Relaxed structures from a DFT study of H2O adsorbed on bare Cu(110)

They can include metastable forms and reference structures, such as a clean host or a free molecule. Learned potentials proposed many of the starting structures, and made any amorphous part.

A slab (Cu72H2O), relaxed in r2SCAN+rVV10 with the first 24 atoms held:
75
Lattice="10.07 0 0 0 10.6809 0 0 0 23" pbc="T T F"
Cu 1.259 1.78 5
Cu 3.776 1.78 5
Cu 6.294 1.78 5
Cu 8.811 1.78 5
Cu 1.259 5.34 5
Cu 3.776 5.34 5
Cu 6.294 5.34 5
Cu 8.811 5.34 5
Cu 1.259 8.901 5
Cu 3.776 8.901 5
Cu 6.294 8.901 5
Cu 8.811 8.901 5
Cu 0 0 6.259
Cu 2.518 0 6.259
Cu 5.035 0 6.259
Cu 7.553 0 6.259
Cu 0 3.56 6.259
Cu 2.518 3.56 6.259
Cu 5.035 3.56 6.259
Cu 7.553 3.56 6.259
Cu 0 7.121 6.259
Cu 2.518 7.121 6.259
Cu 5.035 7.121 6.259
Cu 7.553 7.121 6.259
Cu 1.259 1.781 7.511
Cu 3.777 1.781 7.511
Cu 6.296 1.777 7.51
Cu 8.809 1.777 7.51
Cu 1.259 5.341 7.508
Cu 3.777 5.341 7.508
Cu 6.294 5.341 7.508
Cu 8.812 5.341 7.508
Cu 1.259 8.902 7.508
Cu 3.776 8.902 7.508
Cu 6.297 8.905 7.506
Cu 8.809 8.905 7.506
Cu -0.001 0.001 8.753
Cu 2.518 0.003 8.759
Cu 5.036 0.001 8.753
Cu 7.553 0.002 8.805
Cu 0 3.562 8.758
Cu 2.518 3.562 8.761
Cu 5.035 3.562 8.758
Cu 7.553 3.561 8.754
Cu 0 7.124 8.756
Cu 2.518 7.118 8.756
Cu 5.036 7.124 8.756
Cu 7.553 7.122 8.756
Cu 1.262 1.788 10.068
Cu 3.774 1.788 10.068
Cu 6.292 1.78 10.063
Cu 8.814 1.78 10.063
Cu 1.259 5.341 10.065
Cu 3.777 5.34 10.065
Cu 6.291 5.347 10.059
Cu 8.815 5.347 10.059
Cu 1.264 8.892 10.057
Cu 3.772 8.892 10.057
Cu 6.296 8.906 10.062
Cu 8.809 8.906 10.062
Cu 2.518 3.566 11.205
Cu 5.043 3.561 11.202
Cu 7.553 3.579 11.187
Cu 10.063 3.562 11.202
Cu 0 7.125 11.197
Cu 2.518 7.117 11.201
Cu 5.036 7.125 11.197
Cu 7.553 7.122 11.195
Cu 0.028 10.674 11.172
Cu 2.518 10.678 11.199
Cu 5.008 10.674 11.173
Cu 7.553 10.664 11.279
H 8.327 1.34 13.245
H 6.799 1.374 13.22
O 7.549 0.76 13.252

A slab (Cu72H2O), relaxed in r2SCAN+rVV10 with the first 24 atoms held:
75
Lattice="10.07 0 0 0 10.6809 0 0 0 23" pbc="T T F"
Cu 1.259 1.78 5
Cu 3.776 1.78 5
Cu 6.294 1.78 5
Cu 8.811 1.78 5
Cu 1.259 5.34 5
Cu 3.776 5.34 5
Cu 6.294 5.34 5
Cu 8.811 5.34 5
Cu 1.259 8.901 5
Cu 3.776 8.901 5
Cu 6.294 8.901 5
Cu 8.811 8.901 5
Cu 0 0 6.259
Cu 2.518 0 6.259
Cu 5.035 0 6.259
Cu 7.553 0 6.259
Cu 0 3.56 6.259
Cu 2.518 3.56 6.259
Cu 5.035 3.56 6.259
Cu 7.553 3.56 6.259
Cu 0 7.121 6.259
Cu 2.518 7.121 6.259
Cu 5.035 7.121 6.259
Cu 7.553 7.121 6.259
Cu 1.258 1.778 7.51
Cu 3.777 1.781 7.51
Cu 6.295 1.778 7.51
Cu 8.812 1.779 7.503
Cu 1.261 5.341 7.506
Cu 3.776 5.341 7.511
Cu 6.292 5.341 7.506
Cu 8.812 5.341 7.507
Cu 1.259 8.904 7.509
Cu 3.777 8.902 7.51
Cu 6.294 8.904 7.509
Cu 8.812 8.903 7.504
Cu -0.001 0 8.778
Cu 2.52 0.001 8.758
Cu 5.033 0.001 8.758
Cu 7.554 0 8.778
Cu 0.003 3.565 8.752
Cu 2.517 3.561 8.76
Cu 5.036 3.561 8.76
Cu 7.55 3.565 8.752
Cu 0.003 7.12 8.755
Cu 2.518 7.122 8.758
Cu 5.035 7.122 8.758
Cu 7.55 7.12 8.755
Cu 8.812 1.787 10.037
Cu 8.811 8.896 10.049
Cu 1.257 1.781 10.067
Cu 3.777 1.786 10.063
Cu 6.296 1.781 10.067
Cu 1.26 5.341 10.064
Cu 3.776 5.34 10.068
Cu 6.293 5.341 10.064
Cu 8.812 5.344 10.062
Cu 1.26 8.902 10.065
Cu 3.777 8.896 10.062
Cu 6.293 8.901 10.065
Cu 2.527 0 11.193
Cu 5.026 0 11.194
Cu 2.514 3.56 11.202
Cu 5.039 3.56 11.202
Cu 7.559 3.561 11.195
Cu 10.064 3.561 11.194
Cu 0 7.124 11.194
Cu 2.517 7.122 11.2
Cu 5.036 7.122 11.2
Cu 7.553 7.124 11.195
Cu 0.022 10.669 11.221
Cu 7.531 10.669 11.22
O 8.829 0.466 13.06
H 8.836 1.432 13.146
H 8.845 0.081 13.946

A slab (Cu72H2O), relaxed in r2SCAN+rVV10 with the first 24 atoms held:
75
Lattice="10.07 0 0 0 10.6809 0 0 0 23" pbc="T T F"
Cu 1.259 1.78 5
Cu 3.776 1.78 5
Cu 6.294 1.78 5
Cu 8.811 1.78 5
Cu 1.259 5.34 5
Cu 3.776 5.34 5
Cu 6.294 5.34 5
Cu 8.811 5.34 5
Cu 1.259 8.901 5
Cu 3.776 8.901 5
Cu 6.294 8.901 5
Cu 8.811 8.901 5
Cu 0 0 6.259
Cu 2.518 0 6.259
Cu 5.035 0 6.259
Cu 7.553 0 6.259
Cu 0 3.56 6.259
Cu 2.518 3.56 6.259
Cu 5.035 3.56 6.259
Cu 7.553 3.56 6.259
Cu 0 7.121 6.259
Cu 2.518 7.121 6.259
Cu 5.035 7.121 6.259
Cu 7.553 7.121 6.259
Cu 1.259 1.778 7.508
Cu 3.776 1.778 7.508
Cu 6.297 1.776 7.506
Cu 8.809 1.776 7.506
Cu 1.259 5.34 7.508
Cu 3.777 5.34 7.508
Cu 6.293 5.34 7.508
Cu 8.812 5.34 7.508
Cu 1.259 8.899 7.511
Cu 3.777 8.899 7.511
Cu 6.296 8.904 7.51
Cu 8.809 8.904 7.51
Cu -0.001 -0.001 8.753
Cu 0 3.557 8.756
Cu 2.518 3.563 8.756
Cu 5.036 3.557 8.756
Cu 7.553 3.559 8.756
Cu 0 7.118 8.758
Cu 2.518 7.119 8.761
Cu 5.035 7.118 8.758
Cu 7.553 7.12 8.754
Cu 2.518 10.678 8.759
Cu 5.036 10.68 8.753
Cu 7.553 10.679 8.805
Cu 1.263 1.789 10.057
Cu 3.772 1.789 10.056
Cu 6.296 1.775 10.062
Cu 8.809 1.775 10.062
Cu 1.259 5.34 10.064
Cu 3.777 5.34 10.064
Cu 6.29 5.334 10.059
Cu 8.815 5.334 10.059
Cu 1.261 8.893 10.069
Cu 3.774 8.893 10.068
Cu 6.291 8.901 10.063
Cu 8.814 8.901 10.063
Cu 0.028 0.007 11.172
Cu 2.517 0.003 11.2
Cu 5.007 0.007 11.172
Cu 0 3.556 11.197
Cu 2.518 3.564 11.201
Cu 5.035 3.556 11.196
Cu 7.553 3.559 11.194
Cu 2.518 7.114 11.205
Cu 5.042 7.119 11.202
Cu 7.552 7.101 11.187
Cu 10.063 7.119 11.202
Cu 7.553 0.017 11.278
H 6.788 9.325 13.233
H 8.316 9.32 13.229
O 7.554 9.92 13.251

A slab (Cu72H2O), relaxed in rev-vdW-DF2 with the first 24 atoms held:
75
Lattice="10.204 0 0 0 10.8229 0 0 0 23.3059" pbc="T T F"
Cu 1.276 1.804 5.066
Cu 3.826 1.804 5.066
Cu 6.378 1.804 5.066
Cu 8.928 1.804 5.066
Cu 1.276 5.411 5.066
Cu 3.826 5.411 5.066
Cu 6.378 5.411 5.066
Cu 8.928 5.411 5.066
Cu 1.276 9.019 5.066
Cu 3.826 9.019 5.066
Cu 6.378 9.019 5.066
Cu 8.928 9.019 5.066
Cu 0 0 6.342
Cu 2.551 0 6.342
Cu 5.102 0 6.342
Cu 7.653 0 6.342
Cu 0 3.607 6.342
Cu 2.551 3.607 6.342
Cu 5.102 3.607 6.342
Cu 7.653 3.607 6.342
Cu 0 7.216 6.342
Cu 2.551 7.216 6.342
Cu 5.102 7.216 6.342
Cu 7.653 7.216 6.342
Cu 1.276 1.805 7.61
Cu 3.827 1.805 7.61
Cu 6.377 1.804 7.609
Cu 8.929 1.804 7.61
Cu 1.276 5.413 7.609
Cu 3.827 5.413 7.609
Cu 6.381 5.415 7.607
Cu 8.926 5.415 7.607
Cu 1.276 9.021 7.612
Cu 3.827 9.021 7.612
Cu 6.38 9.017 7.611
Cu 8.926 9.017 7.611
Cu 0 0.003 8.872
Cu 2.551 0.003 8.874
Cu 5.103 0.003 8.872
Cu 7.653 0.001 8.867
Cu 0 3.611 8.87
Cu 2.551 3.605 8.87
Cu 5.103 3.611 8.87
Cu 7.653 3.609 8.87
Cu -0.001 7.216 8.866
Cu 2.551 7.217 8.872
Cu 5.103 7.216 8.866
Cu 7.653 7.217 8.918
Cu 1.275 1.804 10.197
Cu 3.828 1.804 10.197
Cu 6.375 1.81 10.192
Cu 8.932 1.81 10.192
Cu 1.281 5.402 10.188
Cu 3.822 5.403 10.188
Cu 6.38 5.418 10.194
Cu 8.927 5.418 10.194
Cu 1.279 9.028 10.198
Cu 3.824 9.028 10.198
Cu 6.376 9.019 10.194
Cu 8.932 9.019 10.193
Cu 7.654 0.017 11.336
Cu 0 3.612 11.346
Cu 2.552 3.604 11.35
Cu 5.103 3.612 11.346
Cu 7.653 3.61 11.344
Cu 0.03 7.209 11.32
Cu 2.552 7.213 11.347
Cu 5.074 7.21 11.32
Cu 2.552 0.006 11.354
Cu 5.11 0 11.352
Cu 10.197 0 11.352
Cu 7.654 7.2 11.422
O 7.656 7.994 13.432
H 6.882 8.594 13.418
H 8.427 8.599 13.415

A slab (Cu72H2O), relaxed in vdW-DF2 with the first 24 atoms held:
75
Lattice="10.6168 0 0 0 11.2608 0 0 0 24.2489" pbc="T T F"
Cu 1.327 1.877 5.271
Cu 3.981 1.877 5.271
Cu 6.636 1.877 5.271
Cu 9.289 1.877 5.271
Cu 1.327 5.63 5.271
Cu 3.981 5.63 5.271
Cu 6.636 5.63 5.271
Cu 9.289 5.63 5.271
Cu 1.327 9.384 5.271
Cu 3.981 9.384 5.271
Cu 6.636 9.384 5.271
Cu 9.289 9.384 5.271
Cu 0 0 6.599
Cu 2.655 0 6.599
Cu 5.308 0 6.599
Cu 7.963 0 6.599
Cu 0 3.753 6.599
Cu 2.655 3.753 6.599
Cu 5.308 3.753 6.599
Cu 7.963 3.753 6.599
Cu 0 7.508 6.599
Cu 2.655 7.508 6.599
Cu 5.308 7.508 6.599
Cu 7.963 7.508 6.599
Cu 1.327 1.878 7.925
Cu 3.982 1.878 7.924
Cu 6.635 1.878 7.925
Cu 9.291 1.878 7.924
Cu 1.327 5.631 7.924
Cu 3.982 5.631 7.924
Cu 6.64 5.634 7.922
Cu 9.286 5.634 7.923
Cu 1.327 9.386 7.925
Cu 3.982 9.386 7.925
Cu 6.639 9.382 7.924
Cu 9.286 9.382 7.924
Cu 0 0.003 9.22
Cu 2.655 0.005 9.223
Cu 5.309 0.003 9.22
Cu 7.963 0.003 9.217
Cu 2.655 3.75 9.22
Cu 5.31 3.756 9.22
Cu 7.963 3.755 9.22
Cu 10.616 3.756 9.22
Cu 0 7.508 9.21
Cu 2.654 7.508 9.218
Cu 5.31 7.508 9.215
Cu 7.963 7.508 9.274
Cu 1.325 1.876 10.629
Cu 3.985 1.875 10.63
Cu 6.636 1.88 10.627
Cu 9.29 1.88 10.627
Cu 1.333 5.618 10.618
Cu 3.976 5.62 10.618
Cu 6.637 5.639 10.626
Cu 9.29 5.638 10.629
Cu 1.332 9.396 10.624
Cu 3.977 9.396 10.624
Cu 6.634 9.381 10.62
Cu 9.293 9.382 10.618
Cu 2.655 0.007 11.793
Cu 7.962 0.002 11.783
Cu 2.655 3.747 11.79
Cu 5.311 3.757 11.785
Cu 7.963 3.758 11.784
Cu 10.616 3.757 11.787
Cu 0.038 7.504 11.755
Cu 2.652 7.506 11.783
Cu 5.272 7.505 11.758
Cu 7.965 7.496 11.849
Cu 5.318 11.258 11.791
Cu 10.61 11.26 11.79
H 7.699 9.052 14.02
O 7.919 8.102 14.052
H 8.817 8.062 14.426

A slab (Cu72H2O), relaxed in RPBE with the first 24 atoms held:
75
Lattice="10.3882 0 0 0 11.0184 0 0 0 23.7268" pbc="T T F"
Cu 1.299 1.836 5.158
Cu 3.895 1.836 5.158
Cu 6.493 1.836 5.158
Cu 9.089 1.836 5.158
Cu 1.299 5.509 5.158
Cu 3.895 5.509 5.158
Cu 6.493 5.509 5.158
Cu 9.089 5.509 5.158
Cu 1.299 9.182 5.158
Cu 3.895 9.182 5.158
Cu 6.493 9.182 5.158
Cu 9.089 9.182 5.158
Cu 0 0 6.457
Cu 2.598 0 6.457
Cu 5.194 0 6.457
Cu 7.792 0 6.457
Cu 0 3.672 6.457
Cu 2.598 3.672 6.457
Cu 5.194 3.672 6.457
Cu 7.792 3.672 6.457
Cu 0 7.346 6.457
Cu 2.598 7.346 6.457
Cu 5.194 7.346 6.457
Cu 7.792 7.346 6.457
Cu 1.298 1.836 7.741
Cu 3.896 1.836 7.742
Cu 6.492 1.836 7.741
Cu 9.09 1.836 7.741
Cu 1.299 5.51 7.74
Cu 3.895 5.51 7.741
Cu 6.496 5.513 7.74
Cu 9.087 5.513 7.739
Cu 1.298 9.183 7.742
Cu 3.896 9.184 7.742
Cu 6.495 9.179 7.743
Cu 9.087 9.179 7.744
Cu -0.001 0.001 9.029
Cu 2.596 0.002 9.03
Cu 5.195 0.001 9.029
Cu 7.791 0 9.025
Cu -0.001 3.675 9.027
Cu 2.597 3.669 9.026
Cu 5.195 3.675 9.027
Cu 7.791 3.674 9.027
Cu -0.001 7.347 9.024
Cu 2.597 7.347 9.028
Cu 5.194 7.346 9.02
Cu 7.791 7.347 9.077
Cu 1.297 1.835 10.375
Cu 3.896 1.836 10.375
Cu 6.491 1.84 10.371
Cu 9.091 1.84 10.372
Cu 1.302 5.501 10.367
Cu 3.891 5.5 10.367
Cu 6.493 5.513 10.373
Cu 9.088 5.514 10.371
Cu 1.301 9.19 10.375
Cu 3.893 9.19 10.375
Cu 6.492 9.18 10.378
Cu 9.089 9.179 10.38
Cu 2.596 0.005 11.544
Cu 5.198 0.002 11.541
Cu 7.791 0.011 11.533
Cu 10.381 0 11.544
Cu -0.001 3.675 11.537
Cu 2.596 3.668 11.541
Cu 5.194 3.675 11.538
Cu 7.79 3.674 11.535
Cu 0.028 7.34 11.514
Cu 2.599 7.344 11.537
Cu 5.165 7.34 11.51
Cu 7.788 7.332 11.616
H 8.233 8.778 13.763
O 7.843 7.888 13.851
H 6.917 8.059 14.099
